Relaxed structures: P-4m2 InGaSb2(100) [zincblende (110)] on Fm-3m PbTe(100)

3 cells of InGaSb2(100) on 4 of PbTe(100), with [001] along [001]; the film is strained by +1.9% and −2.4% in the plane and −0.1% along its normal. The learned potential PET-MAD placed the film on the substrate, for up to three pairs of terminations. DFT then relaxed up to 6 Å on each side of the interface, with the rest of the substrate held and the rest of the film rigid, and the same atoms of each slab alone.

The interface (15 Ga, 15 In, 28 Pb, 30 Sb and 28 Te atoms), relaxed in r2SCAN+rVV10:
116
Lattice="4.6017 4.6017 0 -9.2034 9.2034 0 0 0 56" pbc="T T F"
Te 2.296 2.303 6.62
Te -2.306 6.905 6.62
Te 2.296 6.905 6.62
Te -2.306 11.506 6.62
Pb -0.006 0.011 6.77
Pb -4.607 4.613 6.77
Pb -0.006 4.613 6.77
Pb -4.607 9.214 6.77
Pb -2.298 2.302 9.742
Pb -6.9 6.903 9.742
Pb -2.298 6.903 9.742
Pb -6.9 11.505 9.742
Te 0 4.597 9.842
Te -4.602 9.199 9.842
Te 0 9.199 9.842
Te -4.602 13.801 9.842
Pb 0 0 13.135
Te -2.301 2.301 13.135
Te 2.301 2.301 13.135
Pb -4.602 4.602 13.135
Pb 0 4.602 13.135
Te -6.902 6.903 13.135
Te -2.301 6.902 13.135
Pb -4.602 9.203 13.135
Te 0 0 16.389
Pb -2.301 2.301 16.389
Pb 2.301 2.301 16.389
Te -4.602 4.602 16.389
Te 0 4.602 16.389
Pb -6.902 6.903 16.389
Pb -2.301 6.902 16.389
Te -4.602 9.203 16.389
Pb 0 0 19.643
Te -2.301 2.301 19.643
Te 2.301 2.301 19.643
Pb -4.602 4.602 19.643
Pb 0 4.602 19.643
Te -6.902 6.903 19.643
Te -2.301 6.902 19.643
Pb -4.602 9.203 19.643
Te 0.009 0.011 22.731
Pb -2.238 2.267 22.84
Pb -2.267 6.938 22.777
Pb -6.939 6.967 22.84
Pb 2.314 2.316 22.888
Te 0.003 4.637 22.893
Te -4.568 9.209 22.894
Te -4.582 4.624 22.966
Te 2.371 2.378 25.919
Pb -0.029 9.182 26.04
Pb 0.108 0.118 26.185
Te -2.245 2.443 26.393
Pb 0.164 4.524 26.372
Te -6.769 6.966 26.393
Pb -4.688 9.376 26.373
Te -2.262 6.949 26.638
In 4.226 4.235 29.031
Sb 1.372 4.258 29.245
In 1.354 7.007 29.188
Sb -1.388 7.824 29.203
Sb -4.955 10.585 29.245
In -2.206 10.566 29.188
Sb -2.205 3.937 31.292
Ga -2.658 6.556 31.287
Sb -5.277 7.009 31.292
Sb 0.753 0.764 31.384
Ga 0.378 3.385 31.491
Ga -5.829 9.592 31.491
In 1.134 7.318 33.523
In -1.896 10.348 33.523
In 4.176 4.187 33.601
Sb 1.415 4.526 33.632
Sb -1.651 7.563 33.557
Sb -4.689 10.629 33.632
Sb 0.805 0.815 35.796
Ga 0.354 3.433 35.797
Sb -2.263 3.882 35.796
Ga -2.714 6.501 35.797
Sb -5.331 6.95 35.796
Ga -5.782 9.568 35.797
In 4.191 4.205 38.016
Sb 1.41 4.491 38.016
In 1.123 7.273 38.016
Sb -1.658 7.559 38.016
In -1.944 10.341 38.016
Sb -4.726 10.626 38.016
Sb 0.805 0.815 40.235
Ga 0.354 3.433 40.235
Sb -2.263 3.882 40.235
Ga -2.714 6.501 40.235
Sb -5.331 6.95 40.235
Ga -5.782 9.568 40.235
In 4.191 4.205 42.454
Sb 1.41 4.491 42.454
In 1.123 7.273 42.454
Sb -1.658 7.559 42.454
In -1.944 10.341 42.454
Sb -4.726 10.626 42.454
Sb 0.805 0.815 44.673
Ga 0.354 3.433 44.674
Sb -2.263 3.882 44.673
Ga -2.714 6.501 44.674
Sb -5.331 6.95 44.673
Ga -5.782 9.568 44.674
Sb 1.453 4.527 46.833
Sb -1.615 7.595 46.833
Sb -4.683 10.663 46.833
In 4.252 4.256 46.998
In 1.184 7.324 46.998
In -1.883 10.392 46.998
Ga 0.05 3.119 48.544
Ga -3.018 6.187 48.544
Ga -6.086 9.255 48.544
Sb 0.715 0.716 49.414
Sb -2.352 3.784 49.414
Sb -5.42 6.852 49.414

The strained slab of P-4m2 InGaSb2(100) [zincblende (110)] alone (15 Ga, 15 In and 30 Sb atoms), relaxed in r2SCAN+rVV10:
60
Lattice="4.6017 4.6017 0 -9.2034 9.2034 0 0 0 33.6" pbc="T T F"
Sb 1.288 4.378 6.556
Sb -1.779 7.447 6.558
Sb -4.847 10.515 6.558
In 3.898 3.924 7.326
In 0.832 6.991 7.326
In -2.236 10.059 7.326
Ga 0.423 3.505 8.927
Ga -2.644 6.573 8.927
Ga -5.712 9.642 8.927
Sb 0.868 0.883 8.995
Sb -2.2 3.951 8.995
Sb -5.267 7.02 8.995
In 4.225 4.255 11.214
Sb 1.435 4.532 11.204
In 1.159 7.323 11.214
Sb -1.633 7.599 11.204
In -1.909 10.392 11.214
Sb -4.7 10.666 11.204
Sb 0.837 0.87 13.426
Ga 0.386 3.488 13.426
Sb -2.231 3.938 13.426
Ga -2.682 6.556 13.426
Sb -5.299 7.006 13.426
Ga -5.749 9.624 13.426
In 4.224 4.261 15.645
Sb 1.442 4.546 15.645
In 1.156 7.328 15.645
Sb -1.626 7.614 15.645
In -1.912 10.396 15.645
Sb -4.693 10.682 15.645
Sb 0.837 0.87 17.864
Ga 0.386 3.488 17.865
Sb -2.231 3.938 17.864
Ga -2.682 6.556 17.865
Sb -5.299 7.006 17.864
Ga -5.749 9.624 17.865
In 4.224 4.261 20.084
Sb 1.442 4.546 20.084
In 1.156 7.328 20.084
Sb -1.626 7.614 20.084
In -1.912 10.396 20.084
Sb -4.693 10.682 20.084
Sb 0.837 0.87 22.303
Ga 0.386 3.488 22.303
Sb -2.231 3.938 22.303
Ga -2.682 6.556 22.303
Sb -5.299 7.006 22.303
Ga -5.749 9.624 22.303
Sb 1.485 4.583 24.462
Sb -1.583 7.651 24.462
Sb -4.651 10.718 24.462
In 4.284 4.312 24.628
In 1.217 7.38 24.628
In -1.851 10.448 24.628
Ga 0.082 3.175 26.174
Ga -2.985 6.243 26.174
Ga -6.053 9.31 26.174
Sb 0.748 0.772 27.044
Sb -2.32 3.839 27.044
Sb -5.388 6.907 27.044

The interface (15 Ga, 15 In, 28 Pb, 30 Sb and 28 Te atoms), relaxed in r2SCAN+rVV10:
116
Lattice="4.6017 4.6017 0 -9.2034 9.2034 0 0 0 56" pbc="T T F"
Te 2.296 2.303 6.68
Te -2.306 6.905 6.68
Te 2.296 6.905 6.68
Te -2.306 11.506 6.68
Pb -0.006 0.011 6.83
Pb -4.607 4.613 6.83
Pb -0.006 4.613 6.83
Pb -4.607 9.214 6.83
Pb -2.298 2.302 9.803
Pb -6.9 6.903 9.803
Pb -2.298 6.903 9.803
Pb -6.9 11.505 9.803
Te 0 4.597 9.902
Te -4.602 9.199 9.902
Te 0 9.199 9.902
Te -4.602 13.801 9.902
Pb 0 0 13.195
Te -2.301 2.301 13.195
Te 2.301 2.301 13.195
Pb -4.602 4.602 13.195
Pb 0 4.602 13.195
Te -6.902 6.903 13.195
Te -2.301 6.902 13.195
Pb -4.602 9.203 13.195
Te 0 0 16.449
Pb -2.301 2.301 16.449
Pb 2.301 2.301 16.449
Te -4.602 4.602 16.449
Te 0 4.602 16.449
Pb -6.902 6.903 16.449
Pb -2.301 6.902 16.449
Te -4.602 9.203 16.449
Pb 0 0 19.703
Te -2.301 2.301 19.703
Te 2.301 2.301 19.703
Pb -4.602 4.602 19.703
Pb 0 4.602 19.703
Te -6.902 6.903 19.703
Te -2.301 6.902 19.703
Pb -4.602 9.203 19.703
Te 0.006 4.603 22.832
Pb -6.86 6.937 22.842
Pb 2.229 2.338 22.866
Te -4.604 4.619 22.902
Pb -2.255 6.828 22.867
Te -9.18 9.193 22.899
Pb 2.3 6.891 22.951
Te -4.573 9.226 23.036
Te -2.279 2.293 25.977
Pb -4.619 9.158 26.113
Pb 4.433 4.636 26.362
Pb 0.066 9.002 26.364
Pb -0.047 4.52 26.482
Te -2.287 11.488 26.466
Te -2.337 6.966 26.755
Te -6.807 11.438 26.758
Ga -0.703 3.865 29.118
Sb -6.101 7.671 29.088
Sb -0.42 1.176 29.193
Sb -3.393 4.148 29.193
Ga -3.526 6.745 29.258
Ga -7.027 10.245 29.26
In -2.908 10.862 31.211
Sb 0.295 4.861 31.41
Sb -2.664 8.073 31.388
Sb -5.697 11.106 31.389
In 3.068 4.649 31.46
In 0.083 7.635 31.461
Sb -6.372 7.395 33.544
Sb -0.212 1.269 33.604
Ga -0.69 3.873 33.636
Sb -3.295 4.352 33.604
Ga -3.756 6.978 33.59
Ga -6.79 10.011 33.59
In 3.166 4.662 35.812
Sb 0.385 4.947 35.812
In 0.098 7.729 35.812
Sb -2.683 8.015 35.812
In -2.97 10.797 35.812
Sb -5.751 11.083 35.812
Sb -0.221 1.271 38.031
Ga -0.671 3.889 38.032
Sb -3.288 4.339 38.031
Ga -3.739 6.957 38.032
Sb -6.356 7.407 38.031
Ga -6.807 10.025 38.032
In 3.166 4.662 40.251
Sb 0.385 4.947 40.25
In 0.098 7.729 40.251
Sb -2.683 8.015 40.25
In -2.97 10.797 40.251
Sb -5.751 11.083 40.25
Sb -0.221 1.271 42.47
Ga -0.671 3.889 42.47
Sb -3.288 4.339 42.47
Ga -3.739 6.957 42.47
Sb -6.356 7.407 42.47
Ga -6.807 10.025 42.47
In 3.166 4.662 44.689
Sb 0.385 4.947 44.689
In 0.098 7.729 44.689
Sb -2.683 8.015 44.689
In -2.97 10.797 44.689
Sb -5.751 11.083 44.689
Sb -0.182 1.298 46.901
Sb -3.25 4.366 46.901
Sb -6.318 7.434 46.901
Ga -0.625 3.921 46.966
Ga -3.693 6.989 46.966
Ga -6.761 10.057 46.966
In 2.85 4.339 48.572
In -0.218 7.407 48.572
In -3.286 10.474 48.572
Sb 0.239 4.793 49.339
Sb -2.829 7.861 49.339
Sb -5.897 10.929 49.339

The strained slab of P-4m2 InGaSb2(100) [zincblende (110)] alone (15 Ga, 15 In and 30 Sb atoms), relaxed in r2SCAN+rVV10:
60
Lattice="4.6017 4.6017 0 -9.2034 9.2034 0 0 0 33.6" pbc="T T F"
Sb -0.312 1.171 6.542
Sb -3.38 4.239 6.542
Sb -6.447 7.306 6.542
Ga -0.989 3.562 7.436
Ga -4.056 6.63 7.436
Ga -7.124 9.697 7.436
In 3.206 4.693 8.944
In 0.138 7.761 8.944
In -2.93 10.829 8.944
Sb 0.418 4.974 9.161
Sb -2.649 8.041 9.161
Sb -5.717 11.109 9.161
Sb -0.234 1.258 11.263
Ga -0.676 3.883 11.345
Sb -3.302 4.326 11.263
Ga -3.744 6.951 11.345
Sb -6.37 7.394 11.263
Ga -6.812 10.019 11.345
In 3.172 4.675 13.527
Sb 0.391 4.961 13.526
In 0.104 7.743 13.527
Sb -2.677 8.029 13.526
In -2.964 10.811 13.527
Sb -5.745 11.097 13.526
Sb -0.215 1.285 15.746
Ga -0.666 3.903 15.746
Sb -3.283 4.353 15.746
Ga -3.733 6.971 15.746
Sb -6.35 7.421 15.746
Ga -6.801 10.039 15.746
In 3.172 4.675 17.965
Sb 0.391 4.961 17.965
In 0.104 7.743 17.965
Sb -2.677 8.029 17.965
In -2.964 10.811 17.965
Sb -5.745 11.097 17.965
Sb -0.215 1.285 20.184
Ga -0.666 3.903 20.185
Sb -3.283 4.353 20.184
Ga -3.733 6.971 20.185
Sb -6.35 7.421 20.184
Ga -6.801 10.039 20.185
In 3.172 4.675 22.404
Sb 0.391 4.961 22.404
In 0.104 7.743 22.404
Sb -2.677 8.029 22.404
In -2.964 10.811 22.404
Sb -5.745 11.097 22.404
Sb -0.176 1.312 24.615
Sb -3.244 4.38 24.615
Sb -6.312 7.448 24.615
Ga -0.62 3.935 24.68
Ga -3.688 7.003 24.68
Ga -6.755 10.07 24.68
In 2.856 4.353 26.286
In -0.212 7.42 26.286
In -3.28 10.488 26.286
Sb 0.245 4.807 27.053
Sb -2.823 7.875 27.053
Sb -5.891 10.943 27.053
